Relaxed structures from a DFT study of these cases:
- W(CO)6 adsorbed on a full inhibitor layer of (dimethylamino)trimethylsilane (bound by SiMe3(NMe2) + H* → SiC3H9* + C2H7N; 2.8 per nm²) on amorphous SiO2 with 4.1 OH per nm²
- the reaction W(CO)6 → W(CO)5* + CO at a full inhibitor layer of (dimethylamino)trimethylsilane (bound by SiMe3(NMe2) + H* → SiC3H9* + C2H7N; 2.8 per nm²) on amorphous SiO2 with 4.1 OH per nm²
- W(CO)6 adsorbed on a full inhibitor layer of (dimethylamino)trimethylsilane (bound by SiMe3(NMe2) + H* → SiC3H9* + C2H7N; 2.8 per nm²), less one molecule per cell, on amorphous SiO2 with 4.1 OH per nm²
- the reaction W(CO)6 → W(CO)5* + CO at a full inhibitor layer of (dimethylamino)trimethylsilane (bound by SiMe3(NMe2) + H* → SiC3H9* + C2H7N; 2.8 per nm²), less one molecule per cell, on amorphous SiO2 with 4.1 OH per nm²

They can include metastable forms and reference structures, such as a clean host or a free molecule. Learned potentials proposed many of the starting structures, and made any amorphous part.

A slab (C18H44O66Si33W), relaxed in r2SCAN+rVV10 with the first 34 atoms held:
162
Lattice="12.0481 0 0 -0.1842 12.0409 0 0 0 30" pbc="T T F"
H 6.495 8.504 6
H 1.397 2.37 6.221
H 5.891 4.253 6.189
H 11.44 11.547 6.236
O 0.269 11.591 6.618
O 0.771 2.226 6.933
O 8.161 3.645 7.092
H 10.633 4.226 7.212
Si 6.606 3.958 7.436
Si 6.571 8.685 7.449
Si 0.771 0.764 7.654
O 7.192 10.182 7.744
H 2.94 4.14 7.884
Si 9.444 3.98 8.027
O 5.941 2.668 8.148
O 7.549 7.546 8.092
O 5.076 8.57 8.086
O 2.237 0.405 8.21
O 6.488 5.182 8.481
O 9.145 0.083 8.704
O 11.695 0.874 8.784
O 9.067 5.368 8.81
O 3.884 10.753 8.875
O 9.703 2.679 8.951
Si 7.654 6.183 8.968
Si 7.948 10.878 9.001
Si 3.326 0.06 9.346
Si 10.2 1.178 9.301
Si 4.285 9.267 9.312
O 8.806 9.659 9.647
O 2.968 8.441 9.835
O 6.863 11.426 10.101
O 5.329 9.28 10.562
O 2.308 11.819 10.685
Si 3.008 4.298 9.329
O 3.025 5.895 9.453
O 4.472 1.161 9.662
Si 5.357 2.517 9.658
O 4.372 3.741 9.99
O 1.793 3.605 10.151
O 7.299 6.456 10.515
Si 2.856 7.017 10.57
O 6.547 2.643 10.758
O 10.335 1.098 10.91
Si 9.211 9.491 11.214
O 1.414 6.768 11.272
O 10.682 10.048 11.51
O 11.747 3.252 11.584
O 4.145 7.028 11.573
Si 1.315 3.314 11.676
O 9.022 7.971 11.702
Si 7.109 11.48 11.718
O 9.048 3.178 11.769
Si 10.453 2.357 11.94
Si 7.689 7.08 11.94
Si 4.982 8.393 11.911
Si 7.598 2.467 11.973
Si 2.001 0.294 12.129
O 7.894 0.882 12.075
O 8.195 10.371 12.096
O 1.994 1.926 12.212
O 0.312 11.853 12.387
O 6.423 7.962 12.522
O 1.735 4.57 12.644
Si 1.188 6.109 12.747
Si 11.385 10.654 12.835
O 5.903 11.225 12.774
O 4.009 9.238 12.876
O 8.01 5.959 13.042
O 2.757 11.603 13.23
O 10.687 1.851 13.449
O 7.049 2.881 13.441
O 11.735 6.085 13.359
O 0.208 9.402 13.381
O 1.945 7.205 13.693
Si 3.363 10.272 13.94
O 10.327 11.312 13.899
Si 1.14 8.481 14.344
Si 5.913 11.336 14.417
Si 10.182 0.76 14.533
Si 8.34 6.169 14.628
H 4.13 3.143 14.73
H 4.878 4.746 14.724
H 6.674 7.637 14.726
O 6.059 0.859 14.803
O 8.632 1.156 14.829
Si 7.23 1.966 14.784
O 9.731 7 14.756
Si 11.262 6.519 14.877
O 2.285 9.491 14.86
H 1.913 0.843 14.992
O 4.513 10.74 14.952
O 7.106 10.542 15.136
O 7.116 7.003 15.302
C 4.403 3.993 15.36
O 8.63 4.81 15.409
O 0.112 7.799 15.388
H 1.33 2.413 15.533
H 7.943 4.197 15.728
H 3.476 4.426 15.748
O 10.921 0.884 15.948
C 1.636 1.42 15.875
O 11.507 5.315 15.902
H 0.049 10.293 15.97
O 6.966 2.915 16.071
H 9.791 9.825 16.193
H 2.538 1.53 16.478
H 8.946 8.346 16.62
Si 0.262 0.576 16.801
Si 5.528 3.496 16.754
Si 7.444 10.294 16.763
C 9.055 9.398 16.875
C 0.318 10.779 16.905
H 5.92 8.348 17.055
H 1.356 10.522 17.131
H 6.437 5.761 17.237
H 4.625 1.236 17.265
O 2.756 7.685 17.274
H 8.643 0.455 17.363
H 10.171 3.016 17.39
H 1.47 3.63 17.419
H 5.101 9.873 17.432
H 6.886 0.506 17.541
Si 11.518 5.105 17.549
C 6.042 9.327 17.521
H 1.911 5.304 17.738
H 11.726 10.353 17.678
C 7.584 11.919 17.667
C 4.797 2.16 17.819
C 5.995 4.947 17.814
H 9.206 4.405 17.88
H 9.452 9.47 17.891
C 10.171 3.912 18.013
C 1.189 4.521 17.982
H 11.874 7.516 18.066
H 3.837 2.494 18.226
H 10.172 7.081 18.196
H 5.094 5.338 18.297
C 11.187 6.733 18.396
C 2.718 8.016 18.366
C 0.078 1.164 18.556
H 6.691 4.658 18.605
H 6.25 9.17 18.583
H 5.446 1.93 18.666
H 0.055 2.242 18.681
H 7.679 11.706 18.737
H 11.217 0.747 18.997
H 1.285 4.292 19.045
H 0.926 0.778 19.131
H 10.253 3.604 19.059
H 11.284 6.62 19.48
O 3.837 11.45 19.511
C 3.448 10.416 19.803
C 0.808 9.325 20.233
O 11.791 9.741 20.217
W 2.714 8.581 20.341
C 4.606 7.815 20.529
O 5.654 7.377 20.653
C 1.933 6.776 20.904
O 1.484 5.781 21.245
C 2.79 9.145 22.305
O 2.842 9.453 23.405

A slab (C18H44O66Si33W), relaxed in r2SCAN+rVV10 with the first 34 atoms held:
162
Lattice="12.0481 0 0 -0.1842 12.0409 0 0 0 30" pbc="T T F"
H 6.495 8.504 6
H 1.397 2.37 6.221
H 5.891 4.253 6.189
H 11.44 11.547 6.236
O 0.269 11.591 6.618
O 0.771 2.226 6.933
O 8.161 3.645 7.092
H 10.633 4.226 7.212
Si 6.606 3.958 7.436
Si 6.571 8.685 7.449
Si 0.771 0.764 7.654
O 7.192 10.182 7.744
H 2.94 4.14 7.884
Si 9.444 3.98 8.027
O 5.941 2.668 8.148
O 7.549 7.546 8.092
O 5.076 8.57 8.086
O 2.237 0.405 8.21
O 6.488 5.182 8.481
O 9.145 0.083 8.704
O 11.695 0.874 8.784
O 9.067 5.368 8.81
O 3.884 10.753 8.875
O 9.703 2.679 8.951
Si 7.654 6.183 8.968
Si 7.948 10.878 9.001
Si 3.326 0.06 9.346
Si 10.2 1.178 9.301
Si 4.285 9.267 9.312
O 8.806 9.659 9.647
O 2.968 8.441 9.835
O 6.863 11.426 10.101
O 5.329 9.28 10.562
O 2.308 11.819 10.685
Si 3.003 4.301 9.327
O 3.009 5.896 9.46
O 4.469 1.164 9.662
Si 5.351 2.52 9.654
O 4.368 3.746 9.988
O 1.791 3.597 10.143
O 7.303 6.456 10.516
Si 2.844 7.021 10.577
O 6.545 2.65 10.744
O 10.334 1.104 10.91
Si 9.212 9.5 11.217
O 1.401 6.768 11.283
O 10.682 10.051 11.531
O 11.747 3.26 11.574
O 4.136 7.03 11.578
O 9.042 3.194 11.75
Si 1.316 3.311 11.668
O 9.023 7.979 11.702
Si 7.109 11.491 11.718
Si 10.447 2.374 11.928
Si 7.695 7.084 11.94
Si 4.984 8.39 11.909
Si 7.595 2.479 11.958
Si 2.001 0.29 12.132
O 7.895 0.896 12.064
O 8.193 10.38 12.097
O 1.997 1.925 12.205
O 0.306 11.865 12.386
O 6.422 7.954 12.522
O 1.74 4.565 12.637
Si 1.185 6.099 12.759
O 5.903 11.243 12.773
O 4.019 9.253 12.864
Si 11.38 10.672 12.853
O 8.035 5.968 13.039
O 2.739 11.6 13.252
O 10.668 1.884 13.441
O 7.03 2.902 13.416
O 11.75 6.049 13.417
O 0.217 9.433 13.413
O 1.939 7.203 13.693
Si 3.375 10.27 13.941
O 10.32 11.35 13.903
Si 1.148 8.484 14.351
Si 5.914 11.361 14.416
Si 10.152 0.8 14.524
H 4.179 3.47 14.605
Si 8.37 6.157 14.625
H 5.055 5.002 14.705
O 6.027 0.887 14.788
O 8.596 1.18 14.807
H 1.515 1.798 14.753
Si 7.197 1.994 14.765
O 9.748 7.006 14.781
H 6.672 7.591 14.759
Si 11.279 6.524 14.925
O 2.332 9.445 14.859
O 4.524 10.741 14.954
O 7.123 10.591 15.133
C 4.496 4.264 15.286
O 7.139 6.962 15.319
O 8.677 4.778 15.366
O 0.126 7.816 15.409
H 0.86 11.067 15.499
H 0.828 3.163 15.624
H 7.983 4.184 15.707
H 3.592 4.754 15.661
C 1.331 2.202 15.753
O 10.865 0.96 15.947
O 6.938 2.954 16.045
O 11.507 5.358 16
H 2.307 2.379 16.207
H 9.346 8.764 16.29
H 9.948 10.417 16.33
C 0.822 11.329 16.554
Si 0.292 0.986 16.704
Si 5.517 3.609 16.695
Si 7.527 10.377 16.75
C 9.255 9.721 16.804
H 1.845 11.263 16.933
H 4.376 1.422 17.032
H 0.212 10.576 17.059
O 2.82 7.596 17.189
H 6.366 8.206 17.151
H 5.267 9.583 17.321
H 8.395 0.663 17.359
H 6.616 5.738 17.353
H 9.993 3.154 17.45
C 6.281 9.226 17.523
H 6.652 0.433 17.571
C 4.628 2.287 17.65
Si 11.374 5.225 17.655
C 7.443 11.995 17.672
H 1.336 3.761 17.805
H 9.574 9.591 17.841
H 9.039 4.56 17.906
C 6.045 4.957 17.857
H 3.7 2.691 18.065
C 9.99 4.053 18.07
H 1.735 5.447 18.111
H 9.973 7.222 18.079
H 11.68 7.659 18.07
C 2.743 8.034 18.241
C 0.989 4.67 18.292
H 5.155 5.429 18.286
C 10.968 6.892 18.383
C 0.052 1.33 18.514
H 5.232 1.938 18.489
H 6.426 9.209 18.607
H 6.639 4.561 18.684
H 7.592 11.792 18.737
H 11.734 2.322 18.756
H 11.396 0.598 18.919
H 1.006 1.187 19.032
H 10.031 3.75 19.12
O 4.086 11.473 19.145
H 0.951 4.482 19.367
H 10.975 6.838 19.475
C 3.591 10.503 19.493
O 11.846 10.076 19.733
C 0.839 9.621 19.857
W 2.688 8.789 20.151
C 4.512 7.92 20.495
O 5.521 7.426 20.702
C 1.761 7.118 20.883
O 1.23 6.211 21.334
C 2.719 9.556 22.046
O 2.751 9.983 23.106

A slab (C18H44O66Si33W), relaxed in r2SCAN+rVV10 with the first 34 atoms held:
162
Lattice="12.0481 0 0 -0.1842 12.0409 0 0 0 30" pbc="T T F"
H 6.495 8.504 6
H 1.397 2.37 6.221
H 5.891 4.253 6.189
H 11.44 11.547 6.236
O 0.269 11.591 6.618
O 0.771 2.226 6.933
O 8.161 3.645 7.092
H 10.633 4.226 7.212
Si 6.606 3.958 7.436
Si 6.571 8.685 7.449
Si 0.771 0.764 7.654
O 7.192 10.182 7.744
H 2.94 4.14 7.884
Si 9.444 3.98 8.027
O 5.941 2.668 8.148
O 7.549 7.546 8.092
O 5.076 8.57 8.086
O 2.237 0.405 8.21
O 6.488 5.182 8.481
O 9.145 0.083 8.704
O 11.695 0.874 8.784
O 9.067 5.368 8.81
O 3.884 10.753 8.875
O 9.703 2.679 8.951
Si 7.654 6.183 8.968
Si 7.948 10.878 9.001
Si 3.326 0.06 9.346
Si 10.2 1.178 9.301
Si 4.285 9.267 9.312
O 8.806 9.659 9.647
O 2.968 8.441 9.835
O 6.863 11.426 10.101
O 5.329 9.28 10.562
O 2.308 11.819 10.685
Si 3.008 4.298 9.329
O 3.025 5.894 9.452
O 4.472 1.161 9.662
Si 5.357 2.517 9.658
O 4.372 3.741 9.99
O 1.794 3.604 10.152
O 7.299 6.456 10.515
Si 2.856 7.017 10.57
O 6.547 2.643 10.758
O 10.335 1.097 10.91
Si 9.212 9.491 11.214
O 1.414 6.768 11.272
O 10.683 10.047 11.51
O 11.747 3.252 11.582
O 4.146 7.028 11.573
Si 1.315 3.313 11.676
O 9.022 7.971 11.702
Si 7.109 11.48 11.719
O 9.048 3.177 11.769
Si 10.454 2.356 11.94
Si 7.689 7.08 11.94
Si 4.982 8.392 11.911
Si 7.599 2.466 11.973
Si 2.001 0.293 12.129
O 7.894 0.882 12.075
O 8.195 10.37 12.096
O 1.993 1.926 12.213
O 0.312 11.85 12.388
O 6.423 7.963 12.521
O 1.733 4.57 12.645
Si 1.187 6.11 12.746
Si 11.385 10.652 12.836
O 5.904 11.223 12.775
O 4.008 9.237 12.877
O 8.008 5.96 13.043
O 2.758 11.601 13.229
O 10.688 1.85 13.448
O 7.051 2.88 13.442
O 11.733 6.087 13.356
O 0.206 9.399 13.384
O 1.945 7.205 13.693
Si 3.362 10.271 13.94
O 10.327 11.31 13.899
Si 1.139 8.479 14.346
Si 5.914 11.334 14.418
Si 10.185 0.759 14.533
Si 8.337 6.175 14.629
H 4.121 3.119 14.747
H 4.869 4.721 14.719
H 6.673 7.647 14.721
O 6.063 0.857 14.805
O 8.635 1.156 14.831
Si 7.233 1.964 14.785
O 9.73 7.003 14.755
Si 11.259 6.517 14.874
O 2.283 9.492 14.862
H 1.935 0.785 15.019
O 4.512 10.74 14.952
O 7.106 10.538 15.139
O 7.111 7.012 15.298
C 4.398 3.976 15.366
O 8.624 4.819 15.416
O 0.112 7.794 15.39
H 1.372 2.366 15.55
H 7.938 4.201 15.728
H 3.473 4.413 15.755
O 10.929 0.885 15.945
C 1.656 1.369 15.897
O 11.502 5.308 15.894
H 0.004 10.269 15.972
O 6.97 2.915 16.071
H 9.759 9.712 16.184
H 2.551 1.463 16.513
H 8.865 8.29 16.697
Si 0.257 0.55 16.808
Si 5.531 3.491 16.758
Si 7.434 10.29 16.768
C 9.017 9.348 16.897
C 0.278 10.748 16.909
H 5.861 8.384 17.058
H 1.31 10.472 17.139
H 6.419 5.769 17.223
H 4.651 1.227 17.279
O 2.737 7.675 17.278
H 8.69 0.425 17.361
H 10.176 2.989 17.373
H 1.467 3.611 17.408
H 5.078 9.927 17.441
H 6.936 0.527 17.531
Si 11.514 5.085 17.54
C 6.007 9.359 17.526
H 1.907 5.286 17.723
H 11.674 10.332 17.678
C 7.614 11.915 17.664
C 4.815 2.155 17.83
C 5.995 4.951 17.808
H 9.205 4.372 17.867
H 9.432 9.454 17.903
C 10.171 3.883 17.998
C 1.186 4.503 17.969
H 11.861 7.493 18.069
H 3.853 2.479 18.238
H 10.161 7.052 18.201
H 5.096 5.331 18.303
C 11.178 6.706 18.397
C 2.68 8.01 18.369
C 0.071 1.14 18.562
H 6.705 4.671 18.59
H 6.215 9.195 18.587
H 5.468 1.933 18.677
H 0.071 2.218 18.686
H 7.699 11.705 18.735
H 11.198 0.744 18.997
H 10.256 3.574 19.043
H 1.284 4.276 19.033
H 0.907 0.736 19.143
O 3.667 11.489 19.45
H 11.278 6.587 19.48
C 3.321 10.446 19.767
C 0.724 9.289 20.226
O 11.698 9.68 20.215
W 2.65 8.598 20.336
C 4.56 7.885 20.542
O 5.617 7.475 20.685
C 1.919 6.776 20.913
O 1.498 5.769 21.254
C 2.713 9.188 22.293
O 2.762 9.522 23.385

A slab (C12H44O60Si33), relaxed in r2SCAN+rVV10 with the first 34 atoms held:
149
Lattice="12.0481 0 0 -0.1842 12.0409 0 0 0 27.5" pbc="T T F"
H 6.495 8.504 6
H 1.397 2.37 6.221
H 5.891 4.253 6.189
H 11.44 11.547 6.235
O 0.269 11.591 6.618
O 0.771 2.226 6.933
O 8.161 3.645 7.092
H 10.633 4.226 7.212
Si 6.606 3.958 7.436
Si 6.571 8.685 7.449
Si 0.771 0.764 7.654
O 7.192 10.182 7.743
H 2.94 4.14 7.884
Si 9.444 3.98 8.027
O 5.941 2.668 8.148
O 7.549 7.546 8.092
O 5.076 8.57 8.086
O 2.237 0.405 8.21
O 6.488 5.182 8.481
O 9.145 0.083 8.704
O 11.695 0.874 8.784
O 9.067 5.368 8.81
O 3.884 10.753 8.875
O 9.703 2.679 8.951
Si 7.654 6.183 8.968
Si 7.948 10.878 9
Si 3.326 0.06 9.347
Si 10.2 1.178 9.301
Si 4.285 9.267 9.312
O 8.806 9.659 9.647
O 2.968 8.441 9.835
O 6.863 11.426 10.101
O 5.329 9.28 10.562
O 2.308 11.819 10.685
Si 3.007 4.298 9.329
O 3.023 5.895 9.455
O 4.472 1.161 9.663
Si 5.357 2.517 9.658
O 4.371 3.741 9.99
O 1.793 3.605 10.152
O 7.297 6.46 10.514
Si 2.856 7.018 10.572
O 6.545 2.645 10.761
O 10.334 1.097 10.909
Si 9.211 9.49 11.214
O 1.414 6.771 11.276
O 10.683 10.047 11.504
O 11.748 3.25 11.585
O 4.144 7.029 11.575
Si 1.316 3.314 11.677
O 9.021 7.971 11.705
Si 7.108 11.479 11.718
O 9.048 3.177 11.772
Si 10.454 2.354 11.941
Si 7.687 7.081 11.94
Si 4.981 8.394 11.912
Si 7.599 2.466 11.975
Si 2 0.296 12.127
O 7.892 0.881 12.074
O 8.197 10.372 12.097
O 1.999 1.929 12.213
O 0.306 11.864 12.374
O 6.421 7.961 12.525
O 1.733 4.571 12.646
Si 1.187 6.11 12.748
Si 11.392 10.656 12.824
O 5.903 11.221 12.773
O 4.005 9.238 12.878
O 8.007 5.953 13.035
O 2.747 11.599 13.233
O 10.689 1.846 13.448
O 7.055 2.875 13.448
O 11.733 6.088 13.359
O 0.232 9.41 13.355
O 1.943 7.203 13.699
Si 3.359 10.272 13.943
O 10.34 11.303 13.899
Si 1.139 8.488 14.334
Si 5.912 11.329 14.417
Si 10.191 0.751 14.531
Si 8.343 6.143 14.622
O 6.063 0.851 14.805
O 8.637 1.133 14.822
Si 7.241 1.95 14.784
H 4.159 3.133 14.778
H 4.905 4.737 14.783
O 9.723 6.993 14.752
H 6.664 7.592 14.754
Si 11.259 6.531 14.874
O 2.285 9.487 14.87
H 1.91 0.845 14.994
O 4.509 10.741 14.953
O 7.1 10.529 15.137
O 7.11 6.948 15.316
C 4.433 3.978 15.414
O 8.658 4.777 15.382
O 0.097 7.824 15.374
H 1.343 2.416 15.554
H 7.978 4.17 15.726
H 3.508 4.404 15.811
O 10.928 0.882 15.945
C 1.643 1.417 15.885
O 11.524 5.346 15.915
O 6.997 2.888 16.083
H 0.016 10.265 16.074
H 9.773 9.754 16.165
H 2.549 1.513 16.484
H 8.905 8.303 16.642
Si 0.262 0.589 16.815
Si 5.57 3.462 16.792
Si 7.439 10.278 16.764
C 9.038 9.359 16.868
H 5.856 8.382 17.005
C 0.311 10.794 16.979
H 1.352 10.541 17.192
H 4.655 1.2 17.278
H 6.511 5.705 17.291
H 8.697 0.409 17.358
H 10.202 3.094 17.432
H 6.943 0.517 17.523
H 1.545 3.73 17.453
C 6.036 9.322 17.53
H 5.107 9.897 17.53
Si 11.561 5.178 17.568
H 1.941 5.429 17.719
C 7.619 11.903 17.661
C 4.832 2.116 17.845
H 11.741 10.403 17.789
H 9.253 4.495 17.914
C 6.074 4.888 17.867
H 9.452 9.448 17.875
C 1.246 4.629 17.991
C 10.212 3.992 18.052
H -0.092 7.58 18.095
H 3.874 2.457 18.249
H 10.24 7.183 18.176
H 5.197 5.283 18.388
C 11.242 6.813 18.4
C 0.07 1.24 18.546
H 0.106 2.322 18.631
H 6.793 4.568 18.625
H 6.282 9.077 18.567
H 5.48 1.878 18.691
H 7.699 11.694 18.732
H 11.174 0.896 18.979
H 10.29 3.69 19.099
H 1.361 4.44 19.061
H 0.88 0.827 19.155
H 11.312 6.693 19.485

A slab (C12H44O60Si33), relaxed in r2SCAN+rVV10 with the first 34 atoms held:
149
Lattice="12.0481 0 0 -0.1842 12.0409 0 0 0 27.5" pbc="T T F"
H 6.495 8.504 6
H 1.397 2.37 6.221
H 5.891 4.253 6.189
H 11.44 11.547 6.235
O 0.269 11.591 6.618
O 0.771 2.226 6.933
O 8.161 3.645 7.092
H 10.633 4.226 7.212
Si 6.606 3.958 7.436
Si 6.571 8.685 7.449
Si 0.771 0.764 7.654
O 7.192 10.182 7.743
H 2.94 4.14 7.884
Si 9.444 3.98 8.027
O 5.941 2.668 8.148
O 7.549 7.546 8.092
O 5.076 8.57 8.086
O 2.237 0.405 8.21
O 6.488 5.182 8.481
O 9.145 0.083 8.704
O 11.695 0.874 8.784
O 9.067 5.368 8.81
O 3.884 10.753 8.875
O 9.703 2.679 8.951
Si 7.654 6.183 8.968
Si 7.948 10.878 9
Si 3.326 0.06 9.347
Si 10.2 1.178 9.301
Si 4.285 9.267 9.312
O 8.806 9.659 9.647
O 2.968 8.441 9.835
O 6.863 11.426 10.101
O 5.329 9.28 10.562
O 2.308 11.819 10.685
Si 3.012 4.3 9.33
O 3.006 5.894 9.472
O 4.47 1.165 9.664
Si 5.358 2.518 9.656
O 4.38 3.748 9.99
O 1.804 3.587 10.145
O 7.306 6.472 10.511
Si 2.842 7.025 10.585
O 6.562 2.645 10.743
O 10.331 1.087 10.907
Si 9.201 9.498 11.222
O 1.397 6.772 11.293
O 10.67 10.054 11.532
O 11.756 3.245 11.563
O 4.128 7.036 11.588
Si 1.327 3.305 11.67
O 9.025 7.979 11.719
Si 7.101 11.492 11.716
O 9.06 3.179 11.815
Si 10.473 2.339 11.925
Si 7.685 7.095 11.945
Si 4.986 8.394 11.916
Si 7.589 2.462 11.976
Si 2 0.287 12.134
O 7.915 0.888 12.062
O 8.173 10.371 12.097
O 2.005 1.923 12.217
O 0.295 11.88 12.365
O 6.419 7.953 12.518
O 1.738 4.564 12.637
O 5.872 11.289 12.748
Si 1.182 6.098 12.765
Si 11.379 10.683 12.844
O 4.018 9.261 12.867
O 8.024 5.933 12.992
O 2.717 11.59 13.262
O 10.699 1.876 13.444
O 7.012 2.895 13.423
O 11.748 6.033 13.433
O 0.237 9.455 13.397
H 9.391 3.865 13.745
O 1.924 7.202 13.709
O 10.321 11.354 13.897
Si 3.379 10.271 13.954
Si 1.14 8.498 14.349
Si 5.918 11.388 14.395
Si 10.166 0.798 14.535
Si 8.571 5.741 14.505
O 9.215 4.255 14.608
O 6.063 0.902 14.807
O 8.621 1.204 14.817
Si 7.223 2.031 14.811
H 1.577 1.947 14.894
H 4.16 3.609 14.902
O 9.723 6.828 14.876
O 2.337 9.436 14.874
O 4.532 10.769 14.949
Si 11.306 6.495 14.957
O 7.152 10.596 15.034
H 4.819 5.209 15.197
O 0.082 7.846 15.387
H 6.607 5.48 15.485
H 0.965 11.17 15.515
O 7.407 6.001 15.594
C 4.445 4.308 15.694
H 0.794 3.254 15.78
O 10.901 0.949 15.945
C 1.322 2.305 15.897
H 9.58 8.929 15.989
O 6.947 2.96 16.091
O 11.636 5.374 16.052
H 3.525 4.609 16.204
H 2.264 2.496 16.413
H 9.98 10.601 16.392
H 6.557 7.959 16.531
Si 7.557 10.216 16.613
C 0.908 11.4 16.577
C 9.347 9.755 16.66
Si 0.296 1.015 16.755
Si 5.591 3.467 16.918
H 4.399 1.274 16.974
H 1.93 11.371 16.963
H 0.337 10.602 17.057
H 10.054 3.041 17.196
C 6.447 8.834 17.172
H 5.4 9.149 17.154
H 8.104 0.508 17.422
H 8.947 4.386 17.366
H 6.24 12.038 17.645
C 4.675 2.044 17.696
Si 11.231 5.197 17.661
H 9.615 9.453 17.675
C 7.278 11.708 17.695
C 9.861 3.947 17.771
H 6.663 5.496 17.903
H 9.65 7.088 17.851
H 1.243 3.869 18.131
H 3.76 2.423 18.162
H 11.301 7.635 18.167
H 6.691 8.532 18.195
C 6.142 4.613 18.273
C 10.595 6.817 18.326
H 5.271 1.583 18.486
C 0.759 4.751 18.55
H 1.46 5.587 18.474
C 12.005 1.306 18.561
H 7.49 11.45 18.737
H 11.554 2.265 18.797
H 9.658 3.664 18.808
H 5.274 4.946 18.848
H 11.337 0.519 18.923
H 6.811 4.087 18.959
H 0.892 1.224 19.123
H 10.412 6.733 19.401
H 0.579 4.564 19.611

A slab (C18H44O66Si33W), relaxed in r2SCAN+rVV10 with the first 34 atoms held:
162
Lattice="12.0481 0 0 -0.1842 12.0409 0 0 0 30" pbc="T T F"
H 6.495 8.504 6
H 1.397 2.37 6.221
H 5.891 4.253 6.189
H 11.44 11.547 6.236
O 0.269 11.591 6.618
O 0.771 2.226 6.933
O 8.161 3.645 7.092
H 10.633 4.226 7.212
Si 6.606 3.958 7.436
Si 6.571 8.685 7.449
Si 0.771 0.764 7.654
O 7.192 10.182 7.744
H 2.94 4.14 7.884
Si 9.444 3.98 8.027
O 5.941 2.668 8.148
O 7.549 7.546 8.092
O 5.076 8.57 8.086
O 2.237 0.405 8.21
O 6.488 5.182 8.481
O 9.145 0.083 8.704
O 11.695 0.874 8.784
O 9.067 5.368 8.81
O 3.884 10.753 8.875
O 9.703 2.679 8.951
Si 7.654 6.183 8.968
Si 7.948 10.878 9.001
Si 3.326 0.06 9.346
Si 10.2 1.178 9.301
Si 4.285 9.267 9.312
O 8.806 9.659 9.647
O 2.968 8.441 9.835
O 6.863 11.426 10.101
O 5.329 9.28 10.562
O 2.308 11.819 10.685
Si 3.012 4.308 9.33
O 2.979 5.899 9.497
O 4.464 1.171 9.666
Si 5.356 2.524 9.655
O 4.383 3.759 9.983
O 1.81 3.583 10.14
O 7.289 6.484 10.503
Si 2.828 7.035 10.608
O 6.561 2.654 10.735
O 10.338 1.092 10.905
Si 9.224 9.487 11.215
O 1.393 6.794 11.346
O 11.768 3.267 11.545
O 10.707 10.014 11.53
O 4.121 7.051 11.605
Si 1.339 3.323 11.668
O 9.02 7.97 11.71
Si 7.123 11.482 11.721
O 9.065 3.192 11.769
Si 10.479 2.365 11.898
Si 7.666 7.105 11.936
Si 4.976 8.411 11.926
O 7.906 0.892 12.045
Si 7.599 2.47 11.958
Si 2 0.309 12.122
O 8.23 10.392 12.091
O 2.022 1.941 12.216
O 0.287 11.922 12.32
O 6.42 7.991 12.51
O 1.76 4.577 12.636
Si 1.199 6.102 12.821
Si 11.398 10.714 12.816
O 5.943 11.207 12.797
O 3.982 9.262 12.882
O 7.951 5.931 12.983
O 2.699 11.587 13.254
O 10.705 1.919 13.419
O 7.051 2.904 13.408
O 0.329 9.54 13.382
O 11.801 5.985 13.555
H 9.455 3.897 13.741
O 1.932 7.244 13.742
O 10.34 11.39 13.856
Si 3.381 10.299 13.96
H 4.405 3.376 14.366
H 5.271 4.906 14.439
Si 1.125 8.529 14.357
Si 5.969 11.363 14.446
Si 10.187 0.832 14.505
Si 8.561 5.756 14.473
O 9.284 4.311 14.592
H 1.315 2.502 14.722
O 9.681 6.921 14.725
O 6.096 0.891 14.769
O 8.637 1.194 14.784
Si 7.244 2.036 14.794
O 4.537 10.784 14.947
C 4.641 4.227 15.015
Si 11.23 6.557 15.003
O 2.343 9.455 14.964
H 1.23 11.761 15.114
H 3.698 4.726 15.234
O 7.141 10.577 15.197
O 5.425 7.703 15.321
O 0.023 7.924 15.362
H 6.755 6.527 15.512
O 7.443 5.86 15.62
H 0.417 3.634 15.738
H 9.729 9.162 15.739
C 1.092 2.778 15.757
O 10.935 1.011 15.899
O 6.954 2.951 16.068
C 4.612 8.049 16.062
H 2.028 3.097 16.211
O 11.392 5.568 16.242
C 1.193 11.858 16.198
H 10.31 10.75 16.255
C 9.635 9.936 16.501
Si 0.361 1.303 16.603
H 4.198 1.459 16.586
Si 5.484 3.595 16.559
H 0.738 10.953 16.602
H 2.219 11.93 16.56
O 2.193 5.579 16.707
Si 7.861 10.427 16.711
C 2.414 6.701 16.815
H 10.004 2.996 17.11
H 7.224 8.075 17.209
W 3.026 8.585 17.173
C 4.464 2.229 17.312
H 8.691 4.139 17.274
H 8.557 0.746 17.351
H 9.971 9.507 17.447
H 6.85 0.376 17.613
H 3.543 2.64 17.736
C 9.64 3.829 17.711
H 6.3 5.716 17.674
H 9.089 7.021 17.66
C 7.094 9.044 17.693
C 7.677 12.012 17.673
Si 10.809 5.266 17.782
C 3.848 10.349 17.806
C 5.748 4.817 17.936
H 6.04 9.175 17.922
H 5.004 1.75 18.131
C 1.275 9.036 18.127
H 4.775 5.109 18.341
O 4.37 11.247 18.288
C 0.12 1.39 18.441
C 9.869 6.753 18.374
H 0.895 4.2 18.529
H 10.509 7.621 18.532
H 7.63 8.996 18.645
H 9.433 3.458 18.72
H 6.289 4.322 18.748
O 0.309 9.253 18.705
H 7.877 11.803 18.728
H 11.719 0.451 18.779
H 11.529 2.207 18.77
C 3.739 7.859 18.833
H 1.086 1.49 18.943
C 0.211 4.959 18.91
H 0.785 5.874 19.074
H 9.375 6.524 19.323
O 4.17 7.445 19.821
H 11.892 4.624 19.884
C 2.448 10.178 21.047
O 2.071 9.487 21.852
